Relaxed crystal structures

In31NbS32 (Cm), relaxed in r2SCAN:
{"group": "Cm", "cell": {"a": 18.069, "b": 15.854, "c": 10.903, "beta": 92.76}, "sites": [["In", "2a", 0, 0, 0], ["In", "2a", 0.0706, 0, 0.2335], ["In", "2a", 0.2418, 0, 0.0179], ["In", "2a", 0.4931, 0, 0.0065], ["In", "2a", 0.5695, 0, 0.2339], ["In", "2a", 0.747, 0, 0.0023], ["In", "2a", 0.8209, 0, 0.2326], ["In", "4b", 0.0031, 0.2477, 0.9992], ["In", "4b", 0.0775, 0.2486, 0.2307], ["In", "4b", 0.1234, 0.1239, 0.5062], ["In", "4b", 0.123, 0.3753, 0.5018], ["In", "4b", 0.1917, 0.1241, 0.7402], ["In", "4b", 0.1947, 0.3748, 0.734], ["In", "4b", 0.2445, 0.2494, 0.003], ["In", "4b", 0.3171, 0.2481, 0.2344], ["In", "4b", 0.3649, 0.1253, 0.5103], ["In", "4b", 0.3724, 0.3752, 0.5013], ["In", "4b", 0.4422, 0.1245, 0.7383], ["In", "4b", 0.4446, 0.3748, 0.7329], ["Nb", "2a", 0.2905, 0, 0.2726], ["S", "2a", 0.0331, 0, 0.7747], ["S", "2a", 0.0344, 0, 0.4567], ["S", "2a", 0.2718, 0, 0.4934], ["S", "2a", 0.2783, 0, 0.792], ["S", "2a", 0.5297, 0, 0.7806], ["S", "2a", 0.5344, 0, 0.4576], ["S", "2a", 0.7832, 0, 0.7781], ["S", "2a", 0.785, 0, 0.4573], ["S", "4b", 0.0318, 0.2518, 0.7717], ["S", "4b", 0.0371, 0.249, 0.451], ["S", "4b", 0.1514, 0.1295, 0.9591], ["S", "4b", 0.1581, 0.3762, 0.9578], ["S", "4b", 0.1604, 0.3767, 0.2774], ["S", "4b", 0.167, 0.1177, 0.2829], ["S", "4b", 0.2816, 0.2492, 0.7796], ["S", "4b", 0.2816, 0.2526, 0.4603], ["S", "4b", 0.3882, 0.1106, 0.2818], ["S", "4b", 0.4072, 0.3728, 0.277], ["S", "4b", 0.4106, 0.1286, 0.9639], ["S", "4b", 0.4122, 0.3748, 0.9585]]}

NiIn31S32 (Cm), relaxed in r2SCAN:
{"group": "Cm", "cell": {"a": 18.447, "b": 15.834, "c": 10.697, "beta": 90.4}, "sites": [["Ni", "2a", 0, 0, 0], ["In", "2a", 0.0406, 0, 0.2593], ["In", "2a", 0.2415, 0, 0.0282], ["In", "2a", 0.3038, 0, 0.2671], ["In", "2a", 0.4932, 0, 0.0301], ["In", "2a", 0.5548, 0, 0.2693], ["In", "2a", 0.7437, 0, 0.0299], ["In", "2a", 0.806, 0, 0.268], ["In", "4b", 0.0539, 0.2516, 0.2701], ["In", "4b", 0.1147, 0.1239, 0.7625], ["In", "4b", 0.1182, 0.3757, 0.7675], ["In", "4b", 0.1761, 0.1235, 0.5237], ["In", "4b", 0.1813, 0.3753, 0.5308], ["In", "4b", 0.2402, 0.2482, 0.0299], ["In", "4b", 0.304, 0.2491, 0.2681], ["In", "4b", 0.3682, 0.1254, 0.7695], ["In", "4b", 0.3743, 0.377, 0.7777], ["In", "4b", 0.428, 0.3743, 0.5327], ["In", "4b", 0.4292, 0.1246, 0.5307], ["In", "4b", 0.4963, 0.2515, 0.0292], ["S", "2a", 0.0117, 0, 0.4905], ["S", "2a", 0.0285, 0, 0.7961], ["S", "2a", 0.2632, 0, 0.4919], ["S", "2a", 0.2824, 0, 0.8035], ["S", "2a", 0.5151, 0, 0.4949], ["S", "2a", 0.5322, 0, 0.8038], ["S", "2a", 0.7673, 0, 0.4949], ["S", "2a", 0.7858, 0, 0.8066], ["S", "4b", 0.0148, 0.2506, 0.4953], ["S", "4b", 0.0324, 0.2511, 0.8021], ["S", "4b", 0.1342, 0.1217, 0.2981], ["S", "4b", 0.1409, 0.3754, 0.3049], ["S", "4b", 0.1543, 0.1233, 0.9903], ["S", "4b", 0.1573, 0.3754, 0.9942], ["S", "4b", 0.2635, 0.2477, 0.4932], ["S", "4b", 0.2863, 0.2531, 0.8087], ["S", "4b", 0.3896, 0.1245, 0.304], ["S", "4b", 0.3899, 0.3737, 0.3044], ["S", "4b", 0.4088, 0.1265, 0.995], ["S", "4b", 0.4236, 0.3878, 0.9994]]}

In32RhS31 (P1), relaxed in r2SCAN:
{"group": "P1", "cell": {"a": 10.599, "b": 12.32, "c": 12.218, "alpha": 80.33, "beta": 90.17, "gamma": 90.3}, "sites": [["In", "1a", 0.876, 0, 0], ["In", "1a", 0.6432, -0.0063, 0.1924], ["In", "1a", 0.417, 0.0562, 0.29], ["In", "1a", 0.1483, 0.0564, 0.5411], ["In", "1a", 0.908, -0.0056, 0.4734], ["In", "1a", 0.6512, -0.0097, 0.7311], ["In", "1a", 0.4108, 0.0602, 0.7947], ["In", "1a", 0.1323, 0.059, 0.0486], ["In", "1a", 0.9059, 0.2437, 0.2264], ["In", "1a", 0.648, 0.2448, 0.4797], ["In", "1a", 0.4088, 0.3062, 0.5402], ["In", "1a", 0.148, 0.3069, 0.7926], ["In", "1a", 0.9069, 0.2484, 0.7309], ["In", "1a", 0.6406, 0.2287, -0.0277], ["In", "1a", 0.4127, 0.3092, 0.0439], ["In", "1a", 0.1461, 0.3049, 0.2908], ["In", "1a", 0.9091, 0.4939, 0.4784], ["In", "1a", 0.6464, 0.4978, 0.726], ["In", "1a", 0.4098, 0.5592, 0.7925], ["In", "1a", 0.1455, 0.5562, 0.0417], ["In", "1a", 0.9065, 0.4907, -0.0226], ["In", "1a", 0.6474, 0.4941, 0.2283], ["In", "1a", 0.4088, 0.5544, 0.2915], ["In", "1a", 0.1484, 0.5562, 0.5416], ["In", "1a", 0.9119, 0.7434, 0.7249], ["In", "1a", 0.654, 0.7459, -0.0227], ["In", "1a", 0.4123, 0.8009, 0.042], ["In", "1a", 0.1491, 0.806, 0.2914], ["In", "1a", 0.9098, 0.7422, 0.2295], ["In", "1a", 0.647, 0.7467, 0.473], ["In", "1a", 0.4108, 0.8082, 0.5417], ["In", "1a", 0.1481, 0.8085, 0.7925], ["Rh", "1a", 0.6196, 0.0159, 0.9683], ["S", "1a", 0.8664, 0.0362, 0.2635], ["S", "1a", 0.186, 0.0138, 0.2543], ["S", "1a", 0.3751, 0.016, 0.5014], ["S", "1a", 0.6837, 0.0361, 0.5228], ["S", "1a", 0.8697, 0.0398, 0.7856], ["S", "1a", 0.1845, 0.0166, 0.7536], ["S", "1a", 0.3882, 0.0113, 0.0063], ["S", "1a", 0.6814, 0.286, 0.2698], ["S", "1a", 0.8746, 0.2854, 0.52], ["S", "1a", 0.1819, 0.2646, 0.5013], ["S", "1a", 0.3743, 0.2663, 0.7511], ["S", "1a", 0.6805, 0.2905, 0.7636], ["S", "1a", 0.8673, 0.2818, 0.0166], ["S", "1a", 0.1852, 0.2639, 0.0018], ["S", "1a", 0.3731, 0.265, 0.2529], ["S", "1a", 0.683, 0.538, 0.5163], ["S", "1a", 0.8743, 0.5357, 0.7671], ["S", "1a", 0.1838, 0.5155, 0.7517], ["S", "1a", 0.3727, 0.5173, 0.002], ["S", "1a", 0.6821, 0.5366, 0.018], ["S", "1a", 0.8744, 0.5343, 0.2684], ["S", "1a", 0.1819, 0.5137, 0.2513], ["S", "1a", 0.3741, 0.5143, 0.5014], ["S", "1a", 0.6855, 0.7831, 0.7662], ["S", "1a", 0.8786, 0.7879, 0.0192], ["S", "1a", 0.184, 0.7659, 0.0018], ["S", "1a", 0.3754, 0.763, 0.251], ["S", "1a", 0.6832, 0.7855, 0.2639], ["S", "1a", 0.8743, 0.7863, 0.5151], ["S", "1a", 0.1846, 0.7646, 0.5014], ["S", "1a", 0.3749, 0.7678, 0.752]]}

PdIn31S32 (Cm), relaxed in r2SCAN:
{"group": "Cm", "cell": {"a": 18.156, "b": 15.841, "c": 10.745, "beta": 90.37}, "sites": [["Pd", "2a", 0, 0, 0], ["In", "2a", 0.02, 0, 0.2491], ["In", "2a", 0.2195, 0, 0.0194], ["In", "2a", 0.28, 0, 0.2592], ["In", "2a", 0.4708, 0, 0.0222], ["In", "2a", 0.5317, 0, 0.2615], ["In", "2a", 0.7211, 0, 0.021], ["In", "2a", 0.7826, 0, 0.2587], ["In", "4b", 0.0308, 0.2511, 0.2623], ["In", "4b", 0.0907, 0.1241, 0.7499], ["In", "4b", 0.0951, 0.3757, 0.7591], ["In", "4b", 0.1548, 0.1245, 0.5155], ["In", "4b", 0.1582, 0.3756, 0.5229], ["In", "4b", 0.214, 0.2466, 0.0225], ["In", "4b", 0.2788, 0.2483, 0.2606], ["In", "4b", 0.3458, 0.1256, 0.7618], ["In", "4b", 0.353, 0.3779, 0.7704], ["In", "4b", 0.4028, 0.3742, 0.5223], ["In", "4b", 0.4051, 0.1248, 0.522], ["In", "4b", 0.4728, 0.2521, 0.0218], ["S", "2a", 0.0027, 0, 0.7763], ["S", "2a", 0.2427, 0, 0.4849], ["S", "2a", 0.2581, 0, 0.7948], ["S", "2a", 0.4926, 0, 0.4868], ["S", "2a", 0.5076, 0, 0.7952], ["S", "2a", 0.7459, 0, 0.4864], ["S", "2a", 0.7614, 0, 0.7978], ["S", "2a", 0.9885, 0, 0.4791], ["S", "4b", 0.0079, 0.2513, 0.7938], ["S", "4b", 0.1148, 0.1231, 0.2912], ["S", "4b", 0.1193, 0.3753, 0.2969], ["S", "4b", 0.1246, 0.118, 0.9812], ["S", "4b", 0.1321, 0.3755, 0.9863], ["S", "4b", 0.2432, 0.249, 0.4873], ["S", "4b", 0.2619, 0.2531, 0.8028], ["S", "4b", 0.367, 0.1247, 0.295], ["S", "4b", 0.3668, 0.3728, 0.2935], ["S", "4b", 0.3846, 0.1263, 0.9876], ["S", "4b", 0.4032, 0.3905, 0.9911], ["S", "4b", 0.4922, 0.2497, 0.4871]]}

AgIn31S32 (Cm), relaxed in r2SCAN:
{"group": "Cm", "cell": {"a": 18.275, "b": 15.89, "c": 10.736, "beta": 90.43}, "sites": [["Ag", "2a", 0, 0, 0], ["In", "2a", 0.0297, 0, 0.2567], ["In", "2a", 0.2289, 0, 0.0078], ["In", "2a", 0.2901, 0, 0.2472], ["In", "2a", 0.4804, 0, 0.0096], ["In", "2a", 0.5414, 0, 0.2492], ["In", "2a", 0.7318, 0, 0.0102], ["In", "2a", 0.7919, 0, 0.2494], ["In", "4b", 0.0385, 0.2527, 0.2501], ["In", "4b", 0.1003, 0.1234, 0.7435], ["In", "4b", 0.1054, 0.3753, 0.7489], ["In", "4b", 0.1632, 0.1245, 0.5065], ["In", "4b", 0.1672, 0.3754, 0.5115], ["In", "4b", 0.2269, 0.2478, 0.0093], ["In", "4b", 0.2906, 0.2493, 0.2478], ["In", "4b", 0.3539, 0.1248, 0.7489], ["In", "4b", 0.3602, 0.3753, 0.7617], ["In", "4b", 0.4118, 0.372, 0.5158], ["In", "4b", 0.4156, 0.1243, 0.5111], ["In", "4b", 0.4797, 0.2493, 0.01], ["S", "2a", 0.0134, 0, 0.77], ["S", "2a", 0.2499, 0, 0.4718], ["S", "2a", 0.267, 0, 0.7822], ["S", "2a", 0.5022, 0, 0.4749], ["S", "2a", 0.519, 0, 0.7839], ["S", "2a", 0.754, 0, 0.476], ["S", "2a", 0.772, 0, 0.787], ["S", "2a", 0.9959, 0, 0.4795], ["S", "4b", 0.0013, 0.2507, 0.4761], ["S", "4b", 0.0184, 0.2515, 0.7839], ["S", "4b", 0.1208, 0.1227, 0.2801], ["S", "4b", 0.1276, 0.3752, 0.2857], ["S", "4b", 0.1393, 0.1216, 0.9718], ["S", "4b", 0.1442, 0.3756, 0.9752], ["S", "4b", 0.2508, 0.2483, 0.473], ["S", "4b", 0.2697, 0.2511, 0.7869], ["S", "4b", 0.3765, 0.1244, 0.2843], ["S", "4b", 0.377, 0.3741, 0.2865], ["S", "4b", 0.3934, 0.124, 0.9746], ["S", "4b", 0.4031, 0.3794, 0.9841]]}

PtIn31S32 (P1), relaxed in r2SCAN:
{"group": "P1", "cell": {"a": 10.753, "b": 12.119, "c": 11.956, "alpha": 97.66, "beta": 89.72, "gamma": 90.15}, "sites": [["Pt", "1a", 0.8584, -0.0107, 0.9905], ["In", "1a", 0.6309, -0.0306, 0.2624], ["In", "1a", 0.3805, 0.0234, 0.2204], ["In", "1a", 0.124, 0.0249, 0.4738], ["In", "1a", 0.8858, -0.041, 0.5399], ["In", "1a", 0.6077, -0.0406, 0.784], ["In", "1a", 0.3756, 0.0244, 0.7173], ["In", "1a", 0.1044, 0.0145, -0.0255], ["In", "1a", 0.8816, 0.2153, 0.2656], ["In", "1a", 0.6236, 0.2136, 0.5238], ["In", "1a", 0.3823, 0.2738, 0.4674], ["In", "1a", 0.1189, 0.2736, 0.7181], ["In", "1a", 0.8797, 0.2155, 0.7827], ["In", "1a", 0.6101, 0.2128, 0.0295], ["In", "1a", 0.3743, 0.2741, -0.0338], ["In", "1a", 0.1223, 0.2769, 0.2147], ["In", "1a", 0.882, 0.4627, 0.5244], ["In", "1a", 0.6204, 0.4636, 0.7758], ["In", "1a", 0.3806, 0.5234, 0.7171], ["In", "1a", 0.1189, 0.5239, -0.0328], ["In", "1a", 0.8792, 0.4638, 0.0285], ["In", "1a", 0.6182, 0.4653, 0.2777], ["In", "1a", 0.382, 0.5281, 0.2138], ["In", "1a", 0.121, 0.5255, 0.4652], ["In", "1a", 0.8813, 0.7148, 0.7769], ["In", "1a", 0.6249, 0.7233, 0.022], ["In", "1a", 0.3793, 0.7738, -0.0311], ["In", "1a", 0.1176, 0.7777, 0.2151], ["In", "1a", 0.8799, 0.7159, 0.2759], ["In", "1a", 0.6185, 0.713, 0.5264], ["In", "1a", 0.3823, 0.7753, 0.4632], ["In", "1a", 0.1212, 0.7733, 0.7159], ["S", "1a", 0.6365, 0, -0.0029], ["S", "1a", 0.8522, 0.0065, 0.1919], ["S", "1a", 0.152, -0.0125, 0.2594], ["S", "1a", 0.3505, -0.0134, 0.503], ["S", "1a", 0.6677, 0.0035, 0.4833], ["S", "1a", 0.842, 0.0024, 0.7778], ["S", "1a", 0.1521, -0.0159, 0.755], ["S", "1a", 0.336, -0.0162, 0.0074], ["S", "1a", 0.6528, 0.2543, 0.2413], ["S", "1a", 0.8486, 0.2519, 0.4828], ["S", "1a", 0.1549, 0.2349, 0.5049], ["S", "1a", 0.3453, 0.2355, 0.7521], ["S", "1a", 0.6555, 0.2511, 0.7385], ["S", "1a", 0.8389, 0.2522, -0.0057], ["S", "1a", 0.1505, 0.2322, 0.0019], ["S", "1a", 0.3463, 0.2358, 0.2539], ["S", "1a", 0.6548, 0.5023, 0.4908], ["S", "1a", 0.8465, 0.5027, 0.739], ["S", "1a", 0.1537, 0.4843, 0.7535], ["S", "1a", 0.3455, 0.4862, 0.0009], ["S", "1a", 0.6572, 0.5109, -0.0108], ["S", "1a", 0.8449, 0.5046, 0.2419], ["S", "1a", 0.1562, 0.4882, 0.2514], ["S", "1a", 0.3462, 0.4849, 0.5031], ["S", "1a", 0.6536, 0.7512, 0.7391], ["S", "1a", 0.8461, 0.7804, -0.0147], ["S", "1a", 0.1518, 0.735, 0.0022], ["S", "1a", 0.3454, 0.739, 0.25], ["S", "1a", 0.6565, 0.7575, 0.2378], ["S", "1a", 0.8462, 0.7509, 0.4921], ["S", "1a", 0.1563, 0.7367, 0.5014], ["S", "1a", 0.3461, 0.7342, 0.7534]]}

In31TaS32 (Cm), relaxed in r2SCAN:
{"group": "Cm", "cell": {"a": 17.774, "b": 15.881, "c": 10.974, "beta": 92.3}, "sites": [["In", "2a", 0, 0, 0], ["In", "2a", 0.0638, 0, 0.237], ["In", "2a", 0.2468, 0, 0.0013], ["In", "2a", 0.3187, 0, 0.2325], ["In", "2a", 0.4983, 0, 0.0004], ["In", "2a", 0.5742, 0, 0.2276], ["In", "2a", 0.8163, 0, 0.2194], ["In", "4b", 0.0603, 0.2466, 0.238], ["In", "4b", 0.1229, 0.1254, 0.5012], ["In", "4b", 0.1253, 0.3752, 0.4949], ["In", "4b", 0.1932, 0.1246, 0.7332], ["In", "4b", 0.2, 0.3753, 0.7241], ["In", "4b", 0.2536, 0.25, 0.9985], ["In", "4b", 0.3213, 0.2507, 0.2325], ["In", "4b", 0.3742, 0.1249, 0.4992], ["In", "4b", 0.376, 0.3756, 0.4926], ["In", "4b", 0.4409, 0.3769, 0.7273], ["In", "4b", 0.4424, 0.1246, 0.7332], ["In", "4b", 0.4914, 0.251, 0.0034], ["Ta", "2a", 0.7864, 0, 0.9657], ["S", "2a", 0.0326, 0, 0.4616], ["S", "2a", 0.0328, 0, 0.7765], ["S", "2a", 0.2822, 0, 0.7767], ["S", "2a", 0.2836, 0, 0.4563], ["S", "2a", 0.5333, 0, 0.7774], ["S", "2a", 0.5362, 0, 0.4521], ["S", "2a", 0.787, 0, 0.4464], ["S", "2a", 0.7934, 0, 0.7419], ["S", "4b", 0.0293, 0.2485, 0.7834], ["S", "4b", 0.0333, 0.2512, 0.4645], ["S", "4b", 0.1537, 0.1249, 0.2755], ["S", "4b", 0.1556, 0.3698, 0.2692], ["S", "4b", 0.1592, 0.1275, 0.9576], ["S", "4b", 0.187, 0.3922, 0.9538], ["S", "4b", 0.2848, 0.25, 0.455], ["S", "4b", 0.2857, 0.2467, 0.7721], ["S", "4b", 0.398, 0.3849, 0.9507], ["S", "4b", 0.406, 0.1234, 0.9578], ["S", "4b", 0.4094, 0.1238, 0.2752], ["S", "4b", 0.415, 0.371, 0.274]]}

In32IrS31 (Cm), relaxed in r2SCAN:
{"group": "Cm", "cell": {"a": 18.235, "b": 15.848, "c": 10.688, "beta": 90.62}, "sites": [["In", "2a", 0, 0, 0], ["In", "2a", 0.0592, 0, 0.244], ["In", "2a", 0.2391, 0, 0.0402], ["In", "2a", 0.3078, 0, 0.286], ["In", "2a", 0.497, 0, 0.9891], ["In", "2a", 0.562, 0, 0.227], ["In", "2a", 0.7481, 0, 0.9939], ["In", "2a", 0.8107, 0, 0.2333], ["In", "4b", 0.0581, 0.2494, 0.2405], ["In", "4b", 0.1219, 0.3745, 0.7299], ["In", "4b", 0.1254, 0.1225, 0.7345], ["In", "4b", 0.185, 0.3752, 0.4934], ["In", "4b", 0.2053, 0.1154, 0.5028], ["In", "4b", 0.2469, 0.2504, 0.9948], ["In", "4b", 0.3106, 0.2522, 0.2319], ["In", "4b", 0.3619, 0.1191, 0.731], ["In", "4b", 0.3739, 0.3753, 0.7356], ["In", "4b", 0.4279, 0.1145, 0.4808], ["In", "4b", 0.4336, 0.3734, 0.4975], ["In", "4b", 0.4989, 0.2491, 0.9948], ["Ir", "2a", 0.313, 0, 0.5453], ["S", "2a", 0.0198, 0, 0.4683], ["S", "2a", 0.0363, 0, 0.772], ["S", "2a", 0.2679, 0, 0.7683], ["S", "2a", 0.5257, 0, 0.4539], ["S", "2a", 0.5356, 0, 0.7625], ["S", "2a", 0.772, 0, 0.4593], ["S", "2a", 0.7866, 0, 0.7684], ["S", "4b", 0.0148, 0.2567, 0.4652], ["S", "4b", 0.0373, 0.2487, 0.7683], ["S", "4b", 0.1466, 0.1243, 0.2826], ["S", "4b", 0.1469, 0.3736, 0.266], ["S", "4b", 0.1601, 0.1256, 0.9665], ["S", "4b", 0.1609, 0.3755, 0.9575], ["S", "4b", 0.2751, 0.2535, 0.4588], ["S", "4b", 0.2848, 0.2504, 0.7671], ["S", "4b", 0.3966, 0.1251, 0.2527], ["S", "4b", 0.3984, 0.3759, 0.2686], ["S", "4b", 0.4096, 0.1234, 0.9521], ["S", "4b", 0.4123, 0.3749, 0.9624]]}

InS (I4/mmm), relaxed in HSEsol:
{"group": "I4/mmm", "cell": {"a": 3.934, "c": 11.124}, "sites": [["In", "4e", 0, 0, 0.1239], ["S", "4e", 0, 0, 0.3483]]}
